Relaxed point defects in Al4SbAs3 (P-43m)

Each is one defect in a periodic cell, named by the atoms that it adds and removes. Nearby atoms may have rearranged, and its site needn't be the most stable one. Unless it was free, the lattice is the bulk crystal's, which may come from another functional.

Te in place of one As atom (Al48As35Sb12Te, charge +1), relaxed in r2SCAN+rVV10:
96
Lattice="5.7898 11.5796 5.7898 5.7898 5.7898 -11.5796 -5.7898 11.5796 -5.7898" pbc="T T T"
Al 1.499 15.851 -13.087
As 2.897 14.472 -11.577
Sb 0.018 17.349 -11.557
As 2.931 20.247 -11.549
Al 4.133 10.203 -10.21
Al 1.478 13.099 -10.09
Al 7.289 13.097 -10.071
Al -1.512 15.857 -10.069
Al 4.286 15.873 -10.081
Al 1.5 18.878 -10.059
Al 4.309 21.668 -10.057
Te 5.789 8.683 -8.686
As -2.898 11.582 -8.686
As 2.859 11.605 -8.67
As 0.003 14.481 -8.684
As 5.79 14.48 -8.685
As 2.897 17.368 -8.684
As -0.001 20.26 -8.674
As 5.79 20.25 -8.685
As 2.893 23.156 -8.681
As 5.79 26.045 -8.683
Al 1.477 10.072 -7.297
Al -1.483 13.075 -7.313
Al 4.291 13.097 -7.298
Al 1.507 15.87 -7.291
Al 7.293 15.872 -7.29
Al 4.286 18.872 -7.289
Al 1.503 21.659 -7.287
Al 7.268 21.664 -7.312
Al 4.285 24.658 -7.29
Al 4.137 7.16 -7.165
Al 7.444 10.206 -7.164
As 2.86 8.696 -5.76
Sb 0 11.579 -5.786
Sb 5.775 11.596 -5.77
As -2.86 14.488 -5.815
As 2.896 14.47 -5.79
As 8.682 14.472 -5.79
Sb 0.007 17.367 -5.788
Sb 5.784 17.361 -5.79
As 8.647 20.242 -5.819
As 2.895 20.262 -5.791
Sb 5.781 23.152 -5.788
As 2.895 26.05 -5.792
Al -4.138 12.95 -4.416
Al 1.479 7.28 -4.269
Al -1.485 10.056 -4.296
Al 4.292 10.07 -4.271
Al 1.51 13.076 -4.291
Al 7.294 13.093 -4.272
Al 10.078 15.849 -4.281
Al -1.477 15.864 -4.283
Al 4.281 15.867 -4.286
Al 1.51 18.87 -4.29
Al 7.263 18.873 -4.286
Al 4.278 21.658 -4.29
As 2.897 5.788 -2.892
As 0.002 8.682 -2.884
As -2.858 11.551 -2.874
As 2.896 11.572 -2.893
As 0.015 14.47 -2.895
As 5.774 14.466 -2.893
As 8.646 17.337 -2.912
As -2.855 17.398 -2.907
As 2.895 17.366 -2.893
As 0.011 20.266 -2.907
As 5.777 20.261 -2.895
Al 1.498 4.28 -1.52
Al -1.511 7.3 -1.512
Al 4.288 7.287 -1.494
Al 1.507 10.076 -1.499
Al -1.474 13.086 -1.501
Al 4.282 13.076 -1.497
Al 7.265 15.844 -1.495
Al 1.51 15.869 -1.5
Al -1.472 18.896 -1.494
Al 4.279 18.87 -1.501
Al 1.509 21.649 -1.516
Sb 0.017 5.805 -0.018
As 2.898 8.68 0.005
Sb 0.008 11.574 0.004
Sb 5.791 11.577 -0.001
As 2.895 14.471 0.002
Sb 0.007 17.365 -0.001
Sb 5.784 17.369 -0.004
As 2.889 20.261 0.003
Al 4.292 10.08 1.5
Al 1.507 13.082 1.501
Al 7.29 13.08 1.496
Al 4.285 15.868 1.496
Al 1.503 18.867 1.502
As 2.898 11.575 2.896
As 5.789 14.472 2.887
As 2.896 17.363 2.894
Al 4.291 13.087 4.27
Sb 5.771 11.555 5.771

Te in place of one As atom (Al24As17Sb6Te, charge -1), relaxed in HSE06:
48
Lattice="-5.7898 -5.7898 5.7898 -5.7898 5.7898 5.7898 -5.7898 0 -11.5796" pbc="T T T"
Al -7.411 1.312 -7.121
As -8.671 -2.842 -6.001
As -8.732 2.892 -5.805
Sb -11.398 -5.595 -5.61
Sb -5.908 -0.159 -5.606
Al -10.087 1.525 -4.263
Al -12.991 4.354 -4.337
Al -9.504 -4.035 -4.029
Al -7.512 -1.832 -4.048
As -8.686 0.038 -2.876
As -2.836 0.029 -2.881
As -11.603 2.886 -2.899
Te -11.653 -2.87 -2.848
Al -7.521 -4.076 -1.814
Al -13.101 1.48 -1.58
Al -4.2 -1.456 -1.468
Al -7.282 1.538 -1.502
Al -10.003 -1.361 -1.355
Al -10.167 4.211 -1.397
As -8.717 -2.903 0.032
Sb -5.792 0.005 -0.003
As -8.667 2.88 0.04
Sb -11.658 0.049 0.066
Al -10.097 -4.346 1.492
Al -13.089 -1.594 1.521
Al -7.302 -1.507 1.493
Al -10.045 1.495 1.532
Al -4.316 1.537 1.5
Al -7.252 4.354 1.458
As -2.911 0.004 2.836
As -11.541 -2.919 2.886
As -5.821 -2.908 2.856
As -8.673 -0.019 2.91
As -11.422 2.916 2.946
As -5.803 2.941 2.898
As -14.493 -0.229 2.969
Al -4.337 -1.486 4.18
Al -7.213 -4.327 4.341
Al -10.149 -1.443 4.302
Al -7.293 1.522 4.278
Al -4.373 4.357 4.345
Sb -11.72 0.14 5.645
As -8.736 -2.904 5.732
Sb -5.77 0.014 5.766
As -8.637 2.919 5.817
Al -7.464 -1.384 7.15
Al -10.142 1.495 7.21
As -8.776 0.011 8.655

Se in place of one As atom (Al24As17Sb6Se, charge -1), loosely relaxed in r2SCAN+rVV10:
48
Lattice="-5.7898 -5.7898 5.7898 -5.7898 5.7898 5.7898 -5.7898 0 -11.5796" pbc="T T T"
Sb -5.856 0.064 -11.5
Al -7.621 1.902 -7.723
Al -10.172 -1.52 -7.183
Al -10.132 4.333 -7.225
Sb -5.934 0.217 -6.042
As -8.607 -2.878 -5.815
As -8.78 2.892 -5.75
Sb -11.771 -0.219 -5.548
Al -7.201 -1.403 -4.395
Al -9.868 -4.358 -4.349
Al -10.15 1.433 -4.305
Al -13.401 -1.923 -3.888
Se -11.104 -2.885 -2.88
As -2.914 -0.016 -2.946
As -8.591 0.062 -2.941
As -11.563 2.901 -2.905
Al -7.228 -4.284 -1.529
Al -4.285 -1.496 -1.515
Al -9.814 -1.426 -1.451
Al -13.054 1.513 -1.535
Al -7.25 1.549 -1.521
Al -10.118 4.354 -1.499
Sb -11.551 -0.051 -0.059
As -8.588 -2.921 0.033
Sb -5.789 0.016 -0.001
As -8.694 2.922 -0.029
Al -10.11 -4.34 1.4
Al -13.061 -1.567 1.458
Al -7.248 -1.496 1.528
Al -1.55 -1.515 1.547
Al -10.062 1.489 1.462
Al -4.26 1.511 1.534
Al -7.279 4.254 1.512
As -11.531 -2.901 2.839
As -11.557 2.927 2.83
As -5.803 -2.909 2.928
As -14.376 -0.054 2.893
As -3.004 -0.09 2.928
As -8.665 0.018 2.88
As -5.796 2.867 2.956
Al -10.072 -1.491 4.235
Al -7.34 -4.295 4.266
Al -7.249 1.412 4.382
As -8.751 -2.924 5.717
Sb -11.55 -0.016 5.795
As -8.68 2.893 5.775
Al -10.076 1.531 7.304
As -8.746 0.045 8.744

Se in place of one As atom (Al48As35Sb12Se, charge +1), relaxed in r2SCAN+rVV10:
96
Lattice="5.7898 11.5796 5.7898 5.7898 5.7898 -11.5796 -5.7898 11.5796 -5.7898" pbc="T T T"
As 2.902 17.368 -14.454
Al 4.283 13.078 -13.082
Al 1.501 15.852 -13.083
As 2.898 14.47 -11.574
Sb 0.018 17.372 -11.581
As 2.903 20.25 -11.575
Al 4.221 10.13 -10.133
Al 1.491 13.083 -10.085
Al 7.291 13.097 -10.074
Al -1.507 15.868 -10.083
Al 4.286 15.874 -10.078
Al 1.502 18.877 -10.062
Al 4.296 21.667 -10.071
Al 7.291 24.657 -10.075
Se 5.788 8.684 -8.685
As -2.903 11.583 -8.681
As 2.888 11.579 -8.67
As 0.001 14.48 -8.683
As 5.79 14.478 -8.684
As 2.897 17.37 -8.682
As 0 20.262 -8.678
As 5.79 20.256 -8.684
As 2.892 23.154 -8.684
As 5.789 26.048 -8.683
Al 1.48 10.075 -7.296
Al -1.501 13.079 -7.297
Al 4.289 13.096 -7.295
Al 1.504 15.873 -7.289
Al 7.292 15.874 -7.292
Al 4.285 18.876 -7.287
Al 1.503 21.659 -7.287
Al 7.282 21.666 -7.297
Al 4.286 24.658 -7.293
Al 4.223 7.238 -7.239
Al 7.355 10.129 -7.24
As -2.902 8.684 -5.783
As 2.888 8.699 -5.789
Sb -0.001 11.58 -5.785
Sb 5.775 11.573 -5.793
As -2.892 14.489 -5.788
As 2.895 14.472 -5.79
As 8.679 14.471 -5.792
Sb 0.003 17.371 -5.785
Sb 5.788 17.367 -5.789
Sb 11.559 17.371 -5.784
As 8.675 20.248 -5.791
As 2.893 20.264 -5.786
Sb 5.782 23.153 -5.786
As 2.898 26.053 -5.794
Al 1.493 7.284 -4.29
Al -1.502 10.072 -4.291
Al 4.289 10.075 -4.273
Al -4.226 13.027 -4.339
Al 1.509 13.079 -4.289
Al 7.296 13.077 -4.289
Al -1.483 15.865 -4.283
Al 4.285 15.87 -4.287
Al 10.075 15.851 -4.285
Al 1.504 18.876 -4.282
Al 7.269 18.876 -4.285
Al 4.276 21.66 -4.285
As -2.891 5.784 -2.894
As 2.9 5.792 -2.897
As 0.002 8.682 -2.889
As 2.899 11.578 -2.892
As 0.013 14.472 -2.894
As 5.79 14.469 -2.904
As -2.888 17.369 -2.906
As 2.896 17.369 -2.893
As 8.678 17.368 -2.911
As -0.002 20.268 -2.891
As 5.778 20.264 -2.894
Al 1.5 4.287 -1.52
Al 4.288 7.291 -1.496
Al 1.507 10.079 -1.5
Al -1.48 13.088 -1.502
Al 4.292 13.084 -1.5
Al 1.51 15.87 -1.501
Al 7.286 15.861 -1.502
Al -1.494 18.876 -1.494
Al 4.279 18.875 -1.5
Al 1.503 21.66 -1.498
Sb 0.017 5.784 0.005
As 2.898 8.683 0.004
Sb 0.004 11.577 0.003
Sb 5.792 11.579 0.001
As 2.899 14.473 0
Sb 0.005 17.365 -0.001
Sb 5.787 17.368 -0.008
Al 4.289 10.083 1.502
Al 1.506 13.085 1.499
Al 7.291 13.085 1.497
Al 4.288 15.869 1.496
As 2.895 11.58 2.896
As 5.79 14.474 2.89
Al 4.288 13.087 4.273

Se in place of one As atom (Al24As17Sb6Se, charge -1), relaxed in HSE06:
48
Lattice="-5.7898 -5.7898 5.7898 -5.7898 5.7898 5.7898 -5.7898 0 -11.5796" pbc="T T T"
Sb -5.842 0.055 -11.496
Al -7.621 1.907 -7.72
Al -10.176 -1.51 -7.18
Al -10.123 4.329 -7.225
Sb -5.958 0.222 -6.046
As -8.602 -2.869 -5.822
As -8.775 2.889 -5.741
Sb -11.785 -0.231 -5.547
Al -9.859 -4.352 -4.351
Al -7.196 -1.401 -4.396
Al -10.164 1.426 -4.316
Al -13.397 -1.924 -3.886
As -8.591 0.07 -2.953
Se -11.091 -2.886 -2.876
As -2.911 -0.014 -2.942
As -11.56 2.907 -2.908
Al -7.237 -4.284 -1.532
Al -4.287 -1.494 -1.513
Al -9.8 -1.425 -1.454
Al -13.05 1.515 -1.538
Al -7.249 1.546 -1.522
Al -10.13 4.359 -1.485
Sb -11.547 -0.05 -0.07
As -8.592 -2.926 0.041
Sb -5.791 0.018 -0.001
As -8.694 2.919 -0.03
Al -10.119 -4.355 1.394
Al -13.054 -1.56 1.455
Al -7.25 -1.493 1.529
Al -1.551 -1.514 1.543
Al -10.063 1.484 1.461
Al -4.264 1.502 1.527
Al -7.279 4.256 1.511
As -11.531 -2.908 2.834
As -11.555 2.922 2.833
As -5.809 -2.905 2.936
As -14.385 -0.062 2.894
As -2.997 -0.086 2.931
As -8.663 0.019 2.889
As -5.789 2.868 2.951
Al -10.081 -1.49 4.238
Al -7.336 -4.3 4.279
Al -7.236 1.41 4.385
As -8.752 -2.919 5.72
Sb -11.556 -0.006 5.796
As -8.679 2.888 5.771
Al -10.079 1.535 7.308
As -8.742 0.046 8.739

Se in place of one As atom (Al24As17Sb6Se, atomic moments summing to 0.2 μB), relaxed in HSE06:
48
Lattice="-5.7898 -5.7898 5.7898 -5.7898 5.7898 5.7898 -5.7898 0 -11.5796" pbc="T T T"
Al -7.386 1.495 -7.289
Sb -11.588 -5.774 -5.766
As -8.672 -2.88 -5.801
Sb -11.582 -0.028 -5.767
Sb -5.788 0.03 -5.833
As -8.695 2.908 -5.778
Al -9.987 -4.318 -4.317
Al -7.269 -1.494 -4.308
Al -10.081 1.511 -4.282
Se -11.564 -2.894 -2.901
As -8.659 0.012 -2.922
As -2.894 -0.01 -2.903
As -11.574 2.901 -2.901
As -5.777 2.884 -2.905
Al -7.267 -4.285 -1.514
Al -9.987 -1.463 -1.48
Al -4.287 -1.504 -1.511
Al -13.083 1.525 -1.523
Al -7.282 1.503 -1.502
Al -10.068 4.278 -1.511
As -8.671 -2.912 -0.005
Sb -11.585 -0.013 -0.032
Sb -5.781 -0.003 -0.002
As -8.685 2.89 -0.007
Al -10.075 -4.302 1.494
Al -13.061 -1.517 1.504
Al -7.287 -1.493 1.495
Al -10.07 1.477 1.481
Al -4.297 1.518 1.515
Al -7.29 4.285 1.499
As -5.809 -2.902 2.895
As -14.446 -0.011 2.905
As -8.684 -0.012 2.888
As -2.92 -0.011 2.881
As -11.566 2.893 2.867
As -5.803 2.892 2.914
Al -7.295 -4.3 4.284
Al -10.081 -1.497 4.28
Al -4.303 -1.527 4.277
Al -7.296 1.476 4.3
Al -4.3 4.286 4.295
As -8.695 -2.91 5.78
Sb -11.571 -0.005 5.792
As -8.682 2.891 5.781
Al -7.384 -1.48 7.28
Al -10.078 1.52 7.292
Al -7.304 4.27 7.299
As -8.71 0.018 8.706

F in place of one As atom (Al24As17FSb6, charge +2), relaxed in r2SCAN+rVV10:
48
Lattice="-5.7898 -5.7898 5.7898 -5.7898 5.7898 5.7898 -5.7898 0 -11.5796" pbc="T T T"
Al -7.316 -1.488 -10.049
Al -7.742 1.185 -6.958
Sb -5.684 0.093 -5.907
As -8.607 -2.867 -5.811
Sb -11.601 -0.066 -5.719
As -8.817 2.943 -5.733
Sb -11.602 -5.597 -5.572
Al -7.177 -1.456 -4.368
Al -9.855 -4.173 -4.174
Al -10.147 1.492 -4.216
As -8.604 0.012 -2.978
F -10.387 -2.902 -2.915
As -2.907 0.003 -2.889
As -11.612 2.913 -2.876
As -5.795 2.876 -2.942
Al -9.838 -1.634 -1.658
Al -10.028 4.274 -1.57
Al -4.291 -1.524 -1.53
Al -13.043 1.477 -1.498
Al -7.269 1.502 -1.517
Sb -11.513 -0.188 -0.211
As -8.597 -2.935 -0.018
Sb -5.796 -0.016 -0.016
As -8.686 2.882 -0.038
Al -13.025 -1.523 1.442
Al -10.082 1.413 1.383
Al -10.033 -4.252 1.498
Al -7.307 -1.474 1.494
Al -7.335 4.292 1.495
Al -4.419 1.531 1.555
As -11.537 2.86 2.807
As -5.88 -2.901 2.908
As -3.045 -0.051 2.89
As -14.368 -0.025 2.875
As -8.712 -0.004 2.882
As -5.873 2.934 2.97
Al -10.141 -1.497 4.229
Al -7.319 -4.3 4.315
Al -4.371 -1.601 4.312
Al -12.988 1.482 4.267
Al -7.344 1.477 4.324
Al -4.446 4.368 4.396
As -8.822 -2.95 5.76
Sb -11.564 -0.021 5.808
As -8.702 2.907 5.818
Al -7.811 -1.175 7.004
Al -10.147 1.556 7.307
As -8.823 0.064 8.791

F in place of one As atom (Al24As17FSb6), loosely relaxed in r2SCAN+rVV10:
48
Lattice="-5.7898 -5.7898 5.7898 -5.7898 5.7898 5.7898 -5.7898 0 -11.5796" pbc="T T T"
Al -7.278 -1.437 -10.018
Al -7.554 1.622 -7.365
Al -10.097 -1.564 -7.187
Sb -5.727 0.232 -6.029
As -8.547 -2.881 -5.785
As -8.789 2.934 -5.726
Sb -11.647 -0.179 -5.575
Sb -11.525 -5.495 -5.457
Al -7.14 -1.366 -4.447
Al -10.098 1.462 -4.232
Al -9.864 -3.883 -3.9
As -8.562 0.006 -2.964
F -12.962 -2.877 -2.859
As -2.868 0.021 -2.884
As -11.558 2.917 -2.871
As -14.574 0.054 -2.777
Al -9.848 -1.873 -1.906
Al -9.993 4.348 -1.571
Al -4.258 -1.525 -1.543
Al -12.996 1.459 -1.476
Al -7.243 1.52 -1.538
Al -15.991 -1.348 -1.298
Sb -11.407 -0.259 -0.287
As -8.552 -2.903 -0.027
Sb -5.785 -0.017 -0.023
As -8.655 2.91 -0.036
Al -9.995 -4.25 1.447
Al -12.991 -1.494 1.411
Al -10.049 1.391 1.353
Al -7.261 -1.492 1.516
Al -7.28 4.279 1.533
Al -4.385 1.504 1.554
As -11.53 -2.89 2.843
As -14.324 0.012 2.843
As -11.507 2.884 2.757
As -8.668 0.004 2.895
As -3.016 -0.029 2.939
As -5.818 -2.892 2.956
As -5.82 2.923 3.042
Al -10.082 -1.493 4.266
Al -12.954 1.488 4.269
Al -7.285 -4.293 4.38
Al -7.294 1.426 4.409
As -8.787 -2.925 5.804
Sb -11.519 -0.01 5.831
As -8.662 2.93 5.834
Al -10.087 1.552 7.339
Al -7.59 -1.584 7.445

F in place of one As atom (Al24As17FSb6, charge +1, atomic moments summing to 0.3 μB), relaxed in r2SCAN+rVV10:
48
Lattice="-5.7898 -5.7898 5.7898 -5.7898 5.7898 5.7898 -5.7898 0 -11.5796" pbc="T T T"
Al -7.587 1.573 -7.348
Sb -5.775 0.185 -6.007
As -8.596 -2.866 -5.828
As -8.829 2.934 -5.752
Sb -11.632 -5.586 -5.557
Sb -11.682 -0.167 -5.614
Al -7.185 -1.404 -4.425
Al -10.152 1.461 -4.269
Al -9.842 -4.175 -4.193
As -8.599 0.028 -2.989
F -10.297 -2.896 -2.919
As -2.92 0.002 -2.896
As -11.601 2.907 -2.899
Al -9.814 -1.615 -1.655
Al -10.063 4.313 -1.563
Al -4.304 -1.522 -1.53
Al -13.052 1.469 -1.523
Al -7.284 1.526 -1.531
Sb -11.516 -0.188 -0.212
As -8.593 -2.936 -0.014
Sb -5.839 -0.022 -0.032
As -8.709 2.9 -0.038
Al -13.042 -1.542 1.427
Al -10.084 1.413 1.387
Al -10.059 -4.282 1.454
Al -7.301 -1.495 1.515
Al -4.43 1.494 1.534
Al -7.333 4.267 1.521
Al -1.559 -1.476 1.553
As -11.567 -2.91 2.844
As -11.552 2.888 2.776
As -5.858 -2.904 2.933
As -14.365 -0.028 2.864
As -8.712 -0.008 2.89
As -3.058 -0.033 2.908
As -5.872 2.899 3.005
Al -7.353 -4.285 4.33
Al -10.129 -1.492 4.259
Al -12.989 1.488 4.255
Al -4.372 -1.552 4.354
Al -7.343 1.427 4.383
Al -4.45 4.395 4.427
As -8.836 -2.945 5.785
Sb -11.581 -0.023 5.818
As -8.713 2.906 5.821
Al -10.136 1.533 7.312
Al -7.622 -1.566 7.387
As -8.825 0.039 8.783

F in place of one As atom (Al24As17FSb6, charge +2), relaxed in HSE06:
48
Lattice="-5.7898 -5.7898 5.7898 -5.7898 5.7898 5.7898 -5.7898 0 -11.5796" pbc="T T T"
Al -7.31 -1.486 -10.053
Al -7.763 1.143 -6.916
Sb -5.679 0.069 -5.887
As -8.609 -2.869 -5.82
Sb -11.594 -0.04 -5.741
As -8.819 2.943 -5.731
Sb -11.603 -5.598 -5.585
Al -7.187 -1.462 -4.368
Al -9.853 -4.18 -4.183
Al -10.143 1.488 -4.215
As -8.603 0.009 -2.974
F -10.381 -2.905 -2.918
As -2.911 -0.001 -2.89
As -11.612 2.91 -2.878
As -5.795 2.879 -2.935
Al -9.84 -1.631 -1.653
Al -10.027 4.272 -1.572
Al -4.293 -1.526 -1.528
Al -13.038 1.469 -1.497
Al -7.276 1.507 -1.514
Sb -11.509 -0.184 -0.197
As -8.597 -2.935 -0.019
Sb -5.798 -0.014 -0.022
As -8.689 2.889 -0.032
Al -13.025 -1.522 1.445
Al -10.081 1.416 1.387
Al -10.034 -4.249 1.501
Al -7.302 -1.476 1.493
Al -7.332 4.29 1.499
Al -4.426 1.53 1.552
As -11.54 2.864 2.803
As -5.87 -2.9 2.909
As -14.367 -0.022 2.881
As -8.714 -0.009 2.877
As -3.04 -0.048 2.884
As -5.873 2.934 2.976
Al -10.137 -1.496 4.235
Al -7.321 -4.299 4.311
Al -4.367 -1.589 4.312
Al -12.981 1.483 4.271
Al -7.353 1.477 4.318
Al -4.444 4.371 4.396
As -8.821 -2.951 5.764
Sb -11.561 -0.027 5.814
As -8.699 2.909 5.818
Al -7.822 -1.138 6.966
Al -10.146 1.556 7.3
As -8.824 0.067 8.784

F in place of one As atom (Al24As17FSb6, charge +1, atomic moments summing to 0.3 μB), relaxed in HSE06:
48
Lattice="-5.7898 -5.7898 5.7898 -5.7898 5.7898 5.7898 -5.7898 0 -11.5796" pbc="T T T"
Al -7.589 1.554 -7.334
Sb -5.782 0.171 -5.994
As -8.598 -2.866 -5.834
As -8.828 2.925 -5.75
Sb -11.629 -5.587 -5.572
Sb -11.692 -0.149 -5.628
Al -7.189 -1.412 -4.421
Al -10.16 1.461 -4.264
Al -9.839 -4.183 -4.2
As -8.601 0.029 -2.989
F -10.287 -2.898 -2.922
As -2.923 0.001 -2.898
As -11.611 2.906 -2.896
Al -9.815 -1.613 -1.651
Al -10.069 4.311 -1.563
Al -4.303 -1.524 -1.529
Al -13.047 1.46 -1.517
Al -7.283 1.523 -1.528
Sb -11.509 -0.186 -0.202
As -8.599 -2.937 -0.01
Sb -5.832 -0.021 -0.023
As -8.705 2.906 -0.041
Al -13.046 -1.537 1.422
Al -10.082 1.419 1.385
Al -10.069 -4.28 1.459
Al -7.301 -1.496 1.516
Al -1.553 -1.472 1.547
Al -4.42 1.5 1.539
Al -7.329 4.265 1.525
As -11.577 -2.902 2.844
As -11.551 2.887 2.779
As -5.855 -2.906 2.931
As -14.364 -0.029 2.873
As -8.716 -0.009 2.886
As -3.055 -0.037 2.908
As -5.862 2.902 3.008
Al -7.351 -4.286 4.326
Al -10.128 -1.497 4.258
Al -12.988 1.49 4.26
Al -4.379 -1.548 4.354
Al -7.346 1.433 4.372
Al -4.439 4.392 4.426
As -8.829 -2.944 5.784
Sb -11.582 -0.029 5.818
As -8.709 2.908 5.82
Al -10.137 1.532 7.308
Al -7.628 -1.544 7.37
As -8.824 0.045 8.781

F in place of one As atom (Al24As17FSb6), relaxed in HSE06:
48
Lattice="-5.7898 -5.7898 5.7898 -5.7898 5.7898 5.7898 -5.7898 0 -11.5796" pbc="T T T"
Al -7.266 -1.425 -10.022
Al -7.552 1.619 -7.36
Al -10.098 -1.554 -7.178
Sb -5.722 0.221 -6.023
As -8.557 -2.891 -5.784
As -8.789 2.934 -5.725
Sb -11.651 -0.169 -5.575
Sb -11.508 -5.495 -5.469
Al -7.152 -1.372 -4.449
Al -10.095 1.456 -4.232
Al -9.867 -3.891 -3.9
As -8.565 0.001 -2.956
F -12.967 -2.878 -2.86
As -2.874 0.019 -2.886
As -11.563 2.909 -2.878
As -14.567 0.062 -2.777
Al -9.854 -1.873 -1.905
Al -10 4.343 -1.578
Al -4.252 -1.529 -1.534
Al -12.986 1.453 -1.465
Al -7.251 1.527 -1.537
Al -15.984 -1.345 -1.301
Sb -11.389 -0.256 -0.28
As -8.557 -2.896 -0.03
Sb -5.79 -0.016 -0.029
As -8.662 2.919 -0.031
Al -9.997 -4.244 1.446
Al -12.988 -1.487 1.405
Al -10.053 1.397 1.357
Al -7.257 -1.498 1.517
Al -4.387 1.5 1.548
Al -7.277 4.273 1.541
As -11.535 -2.886 2.842
As -14.328 0.01 2.843
As -11.507 2.896 2.76
As -8.67 0.001 2.889
As -3.014 -0.027 2.937
As -5.81 -2.892 2.966
As -5.81 2.918 3.046
Al -10.082 -1.494 4.266
Al -12.963 1.498 4.26
Al -7.28 -4.301 4.38
Al -7.297 1.425 4.404
As -8.784 -2.93 5.801
Sb -11.531 -0.008 5.824
As -8.652 2.927 5.844
Al -10.091 1.548 7.335
Al -7.59 -1.581 7.442

Cl in place of one Sb atom (Al24As18ClSb5), relaxed in r2SCAN+rVV10:
48
Lattice="-5.7898 -5.7898 5.7898 -5.7898 5.7898 5.7898 -5.7898 0 -11.5796" pbc="T T T"
As -8.649 0.128 -8.698
Al -7.277 1.565 -7.275
As -8.701 -2.892 -5.773
Sb -5.786 0.01 -5.778
As -8.679 2.925 -5.732
Al -10.086 -4.265 -4.325
Al -7.296 -1.505 -4.276
Al -10.074 1.465 -4.301
As -11.567 -2.906 -2.935
As -8.663 0.007 -2.89
As -2.845 0.015 -2.861
As -11.455 2.948 -2.946
Al -15.678 -1.685 -1.683
Al -13.132 1.651 -1.636
Al -7.273 -4.289 -1.525
Al -10.07 -1.493 -1.519
Al -4.299 -1.478 -1.526
Al -7.279 1.514 -1.491
Al -10.049 4.319 -1.498
Sb -11.625 0.058 -0.102
As -8.686 -2.902 -0.026
Sb -5.775 0.013 0.026
As -8.666 2.927 0.003
Al -10.054 -4.272 1.518
Al -7.316 -1.51 1.491
Al -13.03 -1.446 1.488
Al -10.092 1.496 1.452
Al -4.282 1.571 1.52
Al -7.269 4.348 1.468
Al -2.097 -2.095 2.09
As -14.492 0.016 2.845
As -11.572 -2.875 2.897
As -5.818 -2.898 2.9
As -8.696 0.007 2.857
As -11.568 2.902 2.872
As -5.846 2.932 2.908
Al -4.181 -1.545 4.17
Al -7.257 -4.265 4.306
Al -10.064 -1.483 4.278
Al -7.284 1.459 4.277
Cl -5.711 -5.512 5.713
Sb -5.736 -0.043 5.731
As -8.635 2.939 5.663
As -8.654 -2.898 5.779
Sb -11.512 0.06 5.809
Al -7.268 -1.498 7.268
Al -9.971 1.645 7.319
As -8.675 0.001 8.654

Cl in place of one Sb atom (Al24As18ClSb5, charge +1, atomic moments summing to 0.3 μB), loosely relaxed in r2SCAN+rVV10:
48
Lattice="-5.7898 -5.7898 5.7898 -5.7898 5.7898 5.7898 -5.7898 0 -11.5796" pbc="T T T"
As -8.674 0.106 -8.675
Al -7.272 1.562 -7.271
As -8.688 -2.896 -5.816
Sb -5.789 0.02 -5.773
As -8.697 2.951 -5.765
Al -10.058 -4.261 -4.329
Al -13.066 -1.489 -4.3
Al -7.293 -1.505 -4.286
Al -10.057 1.481 -4.308
As -11.57 -2.915 -2.948
As -8.665 0.005 -2.899
As -2.847 0.006 -2.861
As -11.486 2.923 -2.919
Al -15.781 -1.53 -1.58
Al -13.073 1.568 -1.568
Al -7.283 -4.287 -1.535
Al -10.057 -1.51 -1.527
Al -4.311 -1.47 -1.519
Al -7.286 1.513 -1.495
Al -10.059 4.33 -1.491
Sb -11.589 0.014 -0.06
As -8.674 -2.908 -0.02
Sb -5.786 0.018 0.026
As -8.678 2.92 -0.003
Al -10.052 -4.274 1.518
Al -13.038 -1.473 1.496
Al -7.304 -1.512 1.495
Al -10.08 1.498 1.468
Al -4.294 1.562 1.514
Al -7.283 4.325 1.475
Al -1.907 -1.887 1.902
As -14.496 0.007 2.838
As -11.568 -2.889 2.898
As -5.776 -2.904 2.896
As -8.684 0.005 2.87
As -11.571 2.9 2.872
As -5.816 2.959 2.924
Al -4.239 -1.503 4.231
Al -7.26 -4.261 4.279
Al -10.05 -1.503 4.271
Al -7.277 1.48 4.269
Cl -5.679 -5.598 5.68
As -8.672 2.913 5.7
As -8.641 -2.91 5.792
Sb -11.551 0.011 5.772
Sb -5.763 -0.009 5.761
Al -10.046 1.557 7.263
As -8.684 0.03 8.663
